Relaxed structures from a DFT study of the reaction C2F3O2* + H* → CF3COOH at a full inhibitor layer of CF3COOH (bound by CF3COOH + OH* → C2O2F3* + H2O; 0.7 per nm²) on methylated amorphous SiO2 (a model of SiOCH), with 2.8 Si-CH3 and 1.4 OH per nm²

They can include metastable forms and reference structures, such as a clean host or a free molecule. Learned potentials proposed many of the starting structures, and made any amorphous part.

A slab (C6F3H19O57Si29), relaxed in r2SCAN+rVV10 with the first 34 atoms held:
114
Lattice="12.0481 0 0 -0.1842 12.0409 0 0 0 27.5" pbc="T T F"
H 6.495 8.504 6
H 1.397 2.37 6.221
H 5.891 4.253 6.189
H 11.44 11.547 6.235
O 0.269 11.591 6.618
O 0.771 2.226 6.933
O 8.161 3.645 7.092
H 10.633 4.226 7.212
Si 6.606 3.958 7.436
Si 6.571 8.685 7.449
Si 0.771 0.764 7.654
O 7.192 10.182 7.743
H 2.94 4.14 7.884
Si 9.444 3.98 8.027
O 5.941 2.668 8.148
O 7.549 7.546 8.092
O 5.076 8.57 8.086
O 2.237 0.405 8.21
O 6.488 5.182 8.481
O 9.145 0.083 8.704
O 11.695 0.874 8.784
O 9.067 5.368 8.81
O 3.884 10.753 8.875
O 9.703 2.679 8.951
Si 7.654 6.183 8.968
Si 7.948 10.878 9
Si 3.326 0.06 9.347
Si 10.2 1.178 9.301
Si 4.285 9.267 9.312
O 8.806 9.659 9.647
O 2.968 8.441 9.835
O 6.863 11.426 10.101
O 5.329 9.28 10.562
O 2.308 11.819 10.685
Si 3.014 4.297 9.331
O 3.005 5.892 9.468
O 4.474 1.164 9.66
Si 5.365 2.515 9.667
O 4.384 3.747 9.989
O 1.804 3.591 10.153
O 7.307 6.46 10.517
Si 2.85 7.023 10.58
O 6.54 2.628 10.802
O 10.325 1.091 10.905
Si 9.201 9.48 11.214
O 1.41 6.791 11.294
O 10.677 10.024 11.491
O 11.733 3.263 11.552
O 4.141 7.028 11.576
Si 1.309 3.31 11.672
O 9.018 7.967 11.718
Si 7.089 11.466 11.715
Si 10.471 2.34 11.922
O 9.041 3.154 11.879
Si 4.97 8.399 11.919
Si 7.574 2.413 12.032
Si 7.674 7.089 11.952
Si 2.008 0.285 12.138
O 7.933 0.848 12.062
O 8.179 10.356 12.098
O 1.966 1.921 12.22
O 0.312 11.823 12.308
O 6.412 7.964 12.515
O 1.694 4.571 12.645
O 5.862 11.267 12.743
Si 1.161 6.117 12.756
Si 11.451 10.597 12.786
O 3.984 9.232 12.882
O 8.004 5.961 13.035
O 2.759 11.59 13.228
O 0.275 9.346 13.299
O 10.764 1.814 13.42
O 11.7 6.117 13.357
O 7.058 2.764 13.528
H 9.199 3.895 13.723
O 1.932 7.162 13.747
O 10.412 11.234 13.897
Si 3.351 10.271 13.964
Si 10.258 0.685 14.443
Si 1.139 8.468 14.359
Si 5.951 11.249 14.411
O 9.161 4.267 14.614
Si 8.5 5.766 14.576
H 7.034 9.121 14.731
H 8.267 10.371 14.715
O 8.739 1.002 14.813
O 6.196 0.736 14.92
Si 7.341 1.874 14.901
Si 11.304 6.468 14.939
O 2.268 9.486 14.888
O 9.713 6.795 14.959
O 4.527 10.707 14.955
C 7.262 10.137 15.056
O 1.09 0.347 15.277
H 6.229 5.459 15.434
O 0.061 7.84 15.389
H 11.412 4.152 15.747
C 7.1 6.045 15.729
H 6.819 7.1 15.703
O 11.044 0.904 15.907
C 0.292 0.703 16.095
H 0.877 5.029 16.053
C 11.835 5.107 16.056
H 7.242 10.159 16.148
C 7.232 2.767 16.494
H 6.313 3.349 16.562
H 8.083 3.413 16.683
H 7.356 5.799 16.76
H 11.526 5.303 17.085
H 7.191 2.003 17.275
C 0.674 1.006 17.56
F 1.961 0.768 17.77
F 0.425 2.295 17.841
F 12.002 0.25 18.399

A slab (C4H18O55Si29), relaxed in r2SCAN+rVV10 with the first 34 atoms held:
106
Lattice="12.0481 0 0 -0.1842 12.0409 0 0 0 27.5" pbc="T T F"
H 6.495 8.504 6
H 1.397 2.37 6.221
H 5.891 4.253 6.189
H 11.44 11.547 6.235
O 0.269 11.591 6.618
O 0.771 2.226 6.933
O 8.161 3.645 7.092
H 10.633 4.226 7.212
Si 6.606 3.958 7.436
Si 6.571 8.685 7.449
Si 0.771 0.764 7.654
O 7.192 10.182 7.743
H 2.94 4.14 7.884
Si 9.444 3.98 8.027
O 5.941 2.668 8.148
O 7.549 7.546 8.092
O 5.076 8.57 8.086
O 2.237 0.405 8.21
O 6.488 5.182 8.481
O 9.145 0.083 8.704
O 11.695 0.874 8.784
O 9.067 5.368 8.81
O 3.884 10.753 8.875
O 9.703 2.679 8.951
Si 7.654 6.183 8.968
Si 7.948 10.878 9
Si 3.326 0.06 9.347
Si 10.2 1.178 9.301
Si 4.285 9.267 9.312
O 8.806 9.659 9.647
O 2.968 8.441 9.835
O 6.863 11.426 10.101
O 5.329 9.28 10.562
O 2.308 11.819 10.685
Si 3.103 4.291 9.337
O 3.167 5.885 9.47
O 4.467 1.143 9.63
Si 5.39 2.45 9.652
O 4.459 3.705 10.025
O 1.869 3.612 10.144
O 7.301 6.439 10.516
Si 2.873 7.014 10.559
O 6.623 2.305 10.706
O 10.342 1.16 10.891
O 1.387 6.728 11.146
Si 9.132 9.421 11.224
O 11.736 3.377 11.478
O 10.6 9.999 11.498
O 8.966 3.239 11.635
Si 1.317 3.352 11.645
O 4.089 7.076 11.637
Si 7.079 11.491 11.73
Si 10.428 2.52 11.792
O 8.977 7.918 11.752
Si 7.579 2.467 11.992
Si 7.656 6.987 11.997
Si 4.979 8.415 11.95
Si 1.909 0.287 12.103
O 8.069 10.294 12.092
O 1.884 1.925 12.191
O 8.196 0.821 12.311
O 0.193 11.864 12.274
O 6.402 7.904 12.527
O 1.708 4.607 12.617
Si 1.102 6.14 12.637
O 5.816 11.556 12.697
Si 11.276 10.693 12.786
O 4.077 9.32 12.937
O 7.973 5.81 13.021
O 11.632 6.074 13.189
O 2.569 11.559 13.231
O 10.511 1.936 13.29
O 6.829 2.849 13.314
O 0.034 9.527 13.535
O 1.796 7.288 13.566
Si 9.47 0.776 13.692
O 10.076 11.411 13.684
Si 3.305 10.313 13.977
Si 0.996 8.492 14.352
Si 5.836 11.64 14.417
Si 8.294 5.427 14.61
H 6.806 9.434 14.698
O 8.445 3.841 14.811
Si 11.291 6.233 14.817
H 8.122 10.59 14.82
O 6.157 1.111 14.851
O 8.612 1.27 14.912
Si 7.33 2.438 14.931
O 2.219 9.451 14.851
O 4.408 11.003 14.908
O 9.69 6.239 14.963
C 7.076 10.429 15.061
O -0.046 7.669 15.297
H 11.597 3.898 15.43
H 5.98 5.799 15.358
H 6.934 7.281 15.452
H 1.072 4.787 15.628
C 6.96 6.203 15.623
C -0.01 4.843 15.759
H 6.985 10.425 16.15
H 5.683 3.428 16.448
C 6.655 2.948 16.591
H 7.114 6.037 16.69
H 11.834 4.953 16.826
H 7.301 3.636 17.13
H 6.467 2.061 17.196
